Relaxed structures: Pm-3m ZrIr3(100) on Fm-3m TiC(100)

5 cells of ZrIr3(100) on 8 of TiC(100), with [02-1] along [001]; the film is strained by −1.9% and −1.9% in the plane and +1.6% along its normal. The learned potential PET-MAD placed the film on the substrate, for up to three pairs of terminations. DFT then relaxed up to 6 Å on each side of the interface, with the rest of the substrate held and the rest of the film rigid, and the same atoms of each slab alone.

The strained slab of Pm-3m ZrIr3(100) alone (45 Ir and 15 Zr atoms), relaxed in r2SCAN+rVV10:
60
Lattice="6.1178 6.1178 0 -6.1178 6.1178 0 0 0 23.04" pbc="T T F"
Ir 1.529 1.532 6.529
Ir -2.142 2.756 6.529
Ir 0.305 3.979 6.529
Ir -3.365 5.202 6.529
Ir 2.752 5.203 6.529
Ir -0.918 6.426 6.529
Ir 5.2 6.426 6.529
Ir 1.529 7.65 6.529
Ir -2.142 8.873 6.529
Ir 0.305 10.097 6.529
Zr -0.306 2.144 8.449
Zr 4.588 4.591 8.449
Zr 0.917 5.814 8.449
Zr -2.753 7.038 8.449
Zr 2.141 9.485 8.449
Ir 2.141 3.367 8.46
Ir -1.53 4.591 8.46
Ir -5.2 5.814 8.46
Ir 3.365 7.038 8.46
Ir -0.306 8.261 8.46
Ir 1.529 1.532 10.471
Ir -2.142 2.756 10.471
Ir 0.306 3.979 10.471
Ir -3.365 5.203 10.471
Ir 2.753 5.203 10.471
Ir -0.918 6.426 10.471
Ir 5.2 6.426 10.471
Ir 1.529 7.65 10.471
Ir -2.142 8.873 10.471
Ir 0.305 10.097 10.471
Zr -0.308 2.144 12.448
Zr 4.587 4.591 12.448
Zr 0.916 5.815 12.448
Zr -2.755 7.039 12.448
Zr 2.139 9.486 12.448
Ir 2.141 3.367 12.486
Ir -1.53 4.591 12.486
Ir -5.2 5.814 12.486
Ir 3.365 7.038 12.486
Ir -0.306 8.261 12.486
Ir 1.532 1.531 14.48
Ir -2.139 2.755 14.48
Ir 0.309 3.976 14.479
Ir -3.361 5.2 14.479
Ir 2.756 5.202 14.48
Ir -0.915 6.426 14.48
Ir 5.204 6.423 14.479
Ir 1.533 7.647 14.479
Ir -2.138 8.87 14.479
Ir 0.309 10.096 14.48
Ir 2.145 3.364 16.412
Ir -1.525 4.587 16.412
Ir -5.196 5.811 16.412
Ir 3.369 7.034 16.412
Ir -0.302 8.258 16.412
Zr -0.304 2.144 16.477
Zr 4.59 4.591 16.477
Zr 0.919 5.814 16.477
Zr -2.751 7.038 16.477
Zr 2.143 9.485 16.477

The interface (48 C, 45 Ir, 48 Ti and 15 Zr atoms), relaxed in r2SCAN+rVV10:
156
Lattice="6.1178 6.1178 0 -6.1178 6.1178 0 0 0 36" pbc="T T F"
C -0.001 0 6.53
C -3.06 3.059 6.53
C -0.001 3.059 6.53
C 3.058 3.059 6.53
C -3.06 6.118 6.53
C -0.001 6.118 6.53
C 3.058 6.118 6.53
C -0.001 9.177 6.53
Ti -1.531 1.53 6.631
Ti 1.528 1.53 6.631
Ti -4.59 4.589 6.631
Ti -1.531 4.589 6.631
Ti 1.528 4.589 6.631
Ti 4.587 4.589 6.631
Ti -1.531 7.648 6.631
Ti 1.528 7.648 6.631
Ti -0.001 0.002 8.72
C 1.528 1.529 8.704
Ti -3.06 3.061 8.72
Ti -0.001 3.061 8.72
Ti 3.058 3.061 8.72
C -1.531 4.588 8.704
C 1.528 4.588 8.704
C 4.587 4.588 8.704
Ti -3.06 6.12 8.72
Ti -0.001 6.12 8.72
Ti 3.058 6.12 8.72
C -1.531 7.647 8.704
C 1.528 7.647 8.704
C 4.587 7.647 8.704
Ti -0.001 9.178 8.72
C 1.528 10.706 8.704
C 0 -0.001 10.857
Ti -1.53 1.532 10.865
Ti 1.528 1.532 10.865
C -3.059 3.058 10.857
C 0 3.058 10.857
C 3.059 3.058 10.857
Ti -4.589 4.591 10.865
Ti -1.53 4.591 10.865
Ti 1.528 4.591 10.865
Ti 4.587 4.591 10.865
C -3.059 6.117 10.857
C 0 6.117 10.857
C 3.058 6.117 10.857
Ti -1.53 7.65 10.865
Ti 1.528 7.649 10.865
C 0 9.176 10.857
C -1.53 1.531 13.038
C 1.527 1.529 13.038
Ti -0.008 3.05 13.001
Ti -3.05 3.053 13.001
C -4.589 4.59 13.038
C -1.528 4.588 13.038
C 1.529 4.589 13.038
C 4.585 4.591 13.038
Ti -3.055 6.122 12.998
Ti -0.005 6.124 12.998
Ti 3.065 6.129 13.001
Ti 6.107 6.126 13.001
C -1.53 7.648 13.019
C 1.531 7.65 13.038
Ti -3.056 9.173 12.998
Ti -0.005 9.174 12.998
Ti -4.589 4.589 15.065
Ti -1.521 4.594 15.135
Ti 1.529 4.589 15.065
Ti 4.579 4.584 15.135
Ti -4.584 7.639 15.135
Ti -1.53 7.648 15.127
Ti 1.524 7.657 15.135
Ti -1.53 1.531 15.17
C 0.002 3.077 15.214
C 3.039 3.061 15.188
C -6.101 6.116 15.214
C -3.061 6.1 15.188
C 0.018 6.117 15.188
C 3.055 6.102 15.214
C 0.001 9.197 15.188
C 3.041 9.181 15.214
Ti 0.03 0.082 17.247
Ti -0.081 3.091 17.247
Ti 3.138 6.088 17.247
Ti 3.027 9.097 17.247
Ti -2.984 6.105 17.25
Ti 0.013 6.195 17.25
C -1.53 7.648 17.301
Ti -3.074 9.102 17.25
Ti -0.077 9.192 17.25
C -1.53 1.531 17.383
C -1.499 4.606 17.573
C 4.556 4.573 17.573
C -4.573 7.617 17.573
C 1.512 7.679 17.573
C -4.589 4.59 18.085
C 1.529 4.59 18.084
Ir -1.53 1.531 19.437
Ir 3.297 4.078 19.544
Ir -0.24 5.101 19.544
Ir -4.078 6.359 19.544
Ir 1.017 8.939 19.544
Zr -1.53 7.649 19.611
Zr 0.996 2.666 19.705
Zr -2.665 4.057 19.705
Zr 2.061 6.514 19.705
Zr -0.396 11.24 19.705
Ir 0.276 0.901 21.627
Ir -0.9 3.337 21.627
Ir -4.589 4.59 21.593
Ir 1.529 4.59 21.593
Ir -2.116 5.82 21.56
Ir 3.957 5.842 21.627
Ir 0.299 7.062 21.56
Ir -3.359 8.235 21.56
Ir 2.781 8.279 21.627
Ir -0.944 9.477 21.56
Ir -1.53 1.531 23.642
Zr 0.924 2.757 23.623
Zr -2.756 3.985 23.623
Ir 3.365 3.979 23.612
Ir -0.308 5.201 23.612
Ir -3.978 6.427 23.612
Zr 2.133 6.423 23.623
Zr -1.53 7.649 23.627
Ir 0.918 8.871 23.612
Zr -0.304 11.313 23.623
Ir 0.305 0.919 25.618
Ir -0.919 3.366 25.618
Ir -4.589 4.59 25.618
Ir 1.529 4.59 25.618
Ir -2.142 5.813 25.618
Ir 3.976 5.814 25.618
Ir 0.305 7.037 25.618
Ir -3.366 8.261 25.618
Ir 2.752 8.26 25.618
Ir -0.918 9.484 25.618
Ir -1.531 1.532 27.637
Zr 0.917 2.756 27.6
Zr -2.753 3.98 27.6
Ir 3.364 3.979 27.637
Ir -0.307 5.203 27.637
Ir -3.978 6.426 27.637
Zr 2.141 6.427 27.6
Zr -1.53 7.651 27.6
Ir 0.916 8.874 27.637
Zr -0.306 11.321 27.6
Ir 0.307 0.92 29.53
Ir -0.916 3.365 29.531
Ir -4.587 4.588 29.531
Ir 1.53 4.591 29.53
Ir -2.14 5.815 29.53
Ir 3.978 5.812 29.531
Ir 0.307 7.035 29.531
Ir -3.363 8.259 29.531
Ir 2.754 8.262 29.53
Ir -0.917 9.485 29.53

The strained slab of Pm-3m ZrIr3(100) alone (45 Ir and 15 Zr atoms), relaxed in r2SCAN+rVV10:
60
Lattice="6.1178 6.1178 0 -6.1178 6.1178 0 0 0 23.04" pbc="T T F"
Ir -1.53 1.532 6.634
Zr 0.917 2.756 6.557
Zr -2.754 3.98 6.557
Ir 3.365 3.979 6.634
Ir -0.306 5.203 6.634
Ir -3.977 6.426 6.634
Zr 2.14 6.427 6.557
Zr -1.53 7.651 6.557
Ir 0.917 8.873 6.634
Zr -0.307 11.321 6.557
Ir 0.305 0.921 8.557
Ir -0.918 3.367 8.557
Ir -4.589 4.591 8.557
Ir 1.529 4.591 8.557
Ir -2.142 5.815 8.557
Ir 3.976 5.814 8.557
Ir 0.305 7.038 8.557
Ir -3.366 8.262 8.557
Ir 2.752 8.262 8.557
Ir -0.918 9.486 8.557
Ir -1.53 1.532 10.568
Zr 0.917 2.756 10.57
Zr -2.754 3.98 10.57
Ir 3.364 3.979 10.568
Ir -0.306 5.203 10.568
Ir -3.977 6.427 10.568
Zr 2.14 6.427 10.57
Zr -1.53 7.65 10.57
Ir 0.917 8.874 10.568
Zr -0.307 11.321 10.57
Ir 0.305 0.921 12.564
Ir -0.919 3.368 12.564
Ir -4.59 4.591 12.564
Ir 1.529 4.591 12.564
Ir -2.142 5.815 12.564
Ir 3.975 5.815 12.564
Ir 0.305 7.039 12.564
Ir -3.366 8.262 12.564
Ir 2.752 8.262 12.564
Ir -0.919 9.485 12.564
Zr 0.917 2.758 14.546
Zr -2.753 3.982 14.546
Zr 2.141 6.429 14.546
Zr -1.53 7.652 14.546
Zr -0.306 11.323 14.546
Ir -1.531 1.534 14.582
Ir 3.363 3.981 14.582
Ir -0.307 5.204 14.582
Ir -3.978 6.428 14.582
Ir 0.916 8.875 14.582
Ir 0.307 0.922 16.476
Ir -0.917 3.366 16.477
Ir -4.587 4.59 16.477
Ir 1.53 4.593 16.476
Ir -2.141 5.816 16.476
Ir 3.978 5.813 16.477
Ir 0.307 7.037 16.477
Ir -3.364 8.26 16.477
Ir 2.754 8.263 16.476
Ir -0.917 9.487 16.476
